Relaxed structures: Pm-3m NiAl(110) on Pm-3m YPd3(110)

2 cells of NiAl(110) on 1 of YPd3(110), with [1-10] along [001]; the film is strained by +1.0% and +1.0% in the plane and −0.4% along its normal. The learned potential PET-MAD placed the film on the substrate, for up to three pairs of terminations. DFT then relaxed up to 6 Å on each side of the interface, with the rest of the substrate held and the rest of the film rigid, and the same atoms of each slab alone.

The interface (12 Al, 12 Ni, 12 Pd and 4 Y atoms), relaxed in r2SCAN+rVV10:
40
Lattice="4.083 0 0 0 5.7742 0 0 0 35.84" pbc="T T F"
Y 0.001 0.006 6.992
Pd 0.001 2.888 7.048
Pd 2.042 1.43 8.307
Pd 2.043 4.348 8.307
Pd 0.002 0.004 9.771
Y 4.081 2.89 9.828
Pd 2.042 1.442 11.248
Pd 2.041 4.334 11.247
Y 4.082 0 12.695
Pd 4.082 2.887 12.687
Pd 2.04 1.461 14.1
Pd 2.04 4.312 14.099
Y 4.081 2.885 15.593
Pd 4.08 5.773 15.59
Pd 2.038 1.344 16.869
Pd 2.039 4.425 16.869
Ni 4.073 1.451 18.797
Al 2.03 2.884 18.776
Ni 4.073 4.318 18.797
Al 2.03 5.771 18.892
Ni 2.029 1.458 20.821
Al 4.07 2.884 20.772
Ni 2.029 4.31 20.821
Al 4.07 5.771 20.776
Ni 4.069 1.439 22.799
Al 2.027 2.884 22.822
Ni 4.068 4.329 22.799
Al 2.027 5.771 22.816
Ni 2.028 1.44 24.836
Al 4.069 2.884 24.826
Ni 2.028 4.327 24.836
Al 4.069 5.771 24.826
Ni 4.071 1.44 26.792
Al 2.029 2.884 26.846
Ni 4.071 4.327 26.792
Al 2.029 5.771 26.846
Ni 2.029 1.441 28.756
Ni 2.029 4.328 28.756
Al 4.071 2.885 28.885
Al 4.071 5.772 28.885

The slab of Pm-3m YPd3(110) alone (12 Pd and 4 Y atoms), relaxed in r2SCAN+rVV10:
16
Lattice="4.083 0 0 0 5.7742 0 0 0 23.04" pbc="T T F"
Y 0.001 0.006 6.597
Pd 0.001 2.888 6.653
Pd 2.042 1.43 7.912
Pd 2.043 4.348 7.912
Pd 0.002 0.004 9.376
Y 4.081 2.89 9.433
Pd 2.042 1.442 10.854
Pd 2.041 4.334 10.852
Y 0 0 12.3
Pd 0 2.888 12.282
Pd 2.041 1.453 13.702
Pd 2.041 4.321 13.702
Y 0 2.886 15.197
Pd 4.082 5.774 15.151
Pd 2.041 1.397 16.446
Pd 2.041 4.375 16.446

The strained slab of Pm-3m NiAl(110) alone (12 Al and 12 Ni atoms), relaxed in r2SCAN+rVV10:
24
Lattice="4.083 0 0 0 5.7742 0 0 0 24" pbc="T T F"
Al 2.022 2.882 6.88
Al 2.022 5.769 6.88
Ni 4.064 1.439 7.071
Ni 4.064 4.326 7.071
Ni 2.022 1.439 8.983
Al 4.064 2.882 8.963
Ni 2.022 4.326 8.983
Al 4.064 5.769 8.963
Ni 4.064 1.439 10.968
Al 2.022 2.882 10.985
Ni 4.064 4.326 10.968
Al 2.022 5.769 10.985
Ni 2.021 1.438 13.007
Al 4.063 2.882 12.998
Ni 2.021 4.325 13.007
Al 4.063 5.769 12.998
Ni 4.064 1.438 14.963
Al 2.022 2.883 15.018
Ni 4.064 4.325 14.963
Al 2.022 5.77 15.018
Ni 2.022 1.439 16.927
Ni 2.022 4.326 16.927
Al 4.064 2.883 17.057
Al 4.064 5.77 17.057

The interface (12 Al, 12 Ni, 12 Pd and 4 Y atoms), relaxed in r2SCAN+rVV10:
40
Lattice="4.083 0 0 0 5.7742 0 0 0 35.84" pbc="T T F"
Pd 2.041 1.083 6.524
Y 0.001 2.859 7.621
Pd 0.001 5.712 7.858
Pd 2.041 4.304 9.123
Pd 2.042 1.471 9.191
Y 0 0.005 10.627
Pd 0 2.91 10.561
Pd 2.042 1.444 12.036
Pd 2.042 4.331 12.036
Pd 0.001 0.026 13.52
Y 0.001 2.894 13.451
Pd 2.043 4.413 14.844
Pd 2.044 1.452 14.938
Pd 0.003 2.812 16.323
Y 0.003 0.058 16.49
Pd 2.045 3.936 17.442
Al 2.05 2.429 19.255
Ni 0.007 3.984 19.253
Al 2.049 5.462 19.27
Ni 0.008 1.085 19.365
Ni 2.05 1.082 21.293
Al 0.009 2.549 21.262
Ni 2.051 3.964 21.264
Al 0.009 5.392 21.265
Ni 0.01 1.082 23.264
Al 2.051 2.53 23.288
Ni 0.01 3.968 23.291
Al 2.051 5.406 23.286
Ni 2.051 1.081 25.307
Al 0.01 2.525 25.298
Ni 2.051 3.968 25.307
Al 0.01 5.412 25.298
Ni 0.011 1.081 27.263
Al 2.052 2.526 27.318
Ni 0.011 3.968 27.263
Al 2.052 5.413 27.318
Ni 2.052 1.082 29.227
Ni 2.052 3.969 29.227
Al 0.011 2.526 29.357
Al 0.011 5.413 29.357

The slab of Pm-3m YPd3(110) alone (12 Pd and 4 Y atoms), relaxed in r2SCAN+rVV10:
16
Lattice="4.083 0 0 0 5.7742 0 0 0 25.6" pbc="T T F"
Pd 2.041 1.083 7.29
Y 0.001 2.859 8.387
Pd 0.001 5.712 8.624
Pd 2.041 4.304 9.889
Pd 2.042 1.471 9.957
Pd 0 2.91 11.327
Y 0 0.005 11.393
Pd 2.042 1.444 12.802
Pd 2.042 4.331 12.802
Y 0 2.893 14.196
Pd 0 0.015 14.28
Pd 2.041 1.44 15.711
Pd 2.042 4.365 15.654
Pd 0 2.872 17.003
Y 0 0.034 17.176
Pd 2.041 4.069 18.296

The interface (12 Al, 12 Ni, 12 Pd and 4 Y atoms), relaxed in r2SCAN+rVV10:
40
Lattice="4.083 0 0 0 5.7742 0 0 0 35.84" pbc="T T F"
Pd 2.044 1.4 6.807
Pd 2.042 4.382 6.808
Pd 0.003 0.005 8.113
Y 0.002 2.891 8.063
Pd 2.042 1.462 9.566
Pd 2.042 4.317 9.566
Y 0.001 0.002 10.941
Pd 0 2.89 10.988
Pd 2.042 1.441 12.423
Pd 2.042 4.345 12.424
Pd 0 0.009 13.844
Y 0 2.896 13.809
Pd 2.042 1.48 15.313
Pd 2.042 4.324 15.312
Y 0 0.019 16.608
Pd 0 2.909 16.838
Al 2.042 2.917 18.421
Al 2.042 0.032 19.058
Ni 0.001 1.477 19.083
Ni 0.001 4.359 19.081
Al 0.001 0.033 20.998
Ni 2.042 1.542 20.954
Al 0.001 2.92 20.99
Ni 2.042 4.298 20.954
Al 2.042 0.034 22.959
Ni 0 1.473 22.987
Al 2.042 2.921 22.999
Ni 0 4.369 22.987
Al 0.001 0.035 25.001
Ni 2.042 1.477 25.01
Al 0.001 2.921 25.001
Ni 2.042 4.364 25.01
Al 2.043 0.035 27.021
Ni 0.002 1.477 26.966
Al 2.043 2.922 27.021
Ni 0.002 4.364 26.966
Ni 2.043 1.478 28.93
Ni 2.043 4.365 28.93
Al 0.002 0.035 29.06
Al 0.002 2.922 29.06

The slab of Pm-3m YPd3(110) alone (12 Pd and 4 Y atoms), relaxed in r2SCAN+rVV10:
16
Lattice="4.083 0 0 0 5.7742 0 0 0 23.04" pbc="T T F"
Pd 2.044 1.4 6.598
Pd 2.042 4.382 6.599
Pd 0.003 0.005 7.904
Y 0.002 2.891 7.854
Pd 2.042 1.462 9.357
Pd 2.042 4.317 9.357
Y 0.001 0.002 10.732
Pd 0 2.89 10.779
Pd 2.042 1.433 12.211
Pd 2.042 4.344 12.211
Y 0 2.888 13.595
Pd 0 0 13.666
Pd 2.042 1.435 15.151
Pd 2.042 4.338 15.151
Pd 0 2.886 16.395
Y 0 5.773 16.418
